Relaxed crystal structures

Ca8N5 (R-3), no spin, relaxed in r2SCAN:
{"group": "R-3", "cell": {"a": 16.206, "c": 9.928}, "sites": [["Ca", "18f", 0.9136, 0.079, 0.1256], ["Ca", "18f", 0.1705, 0.603, 0.0577], ["Ca", "18f", 0.5145, 0.9884, 0.7587], ["Ca", "18f", 0.3931, 0.3344, 0.0638], ["N", "18f", 0.1126, 0.1848, 0.637], ["N", "18f", 0.8912, 0.3224, 0.3619], ["N", "9e", 0.5, 0, 0]]}
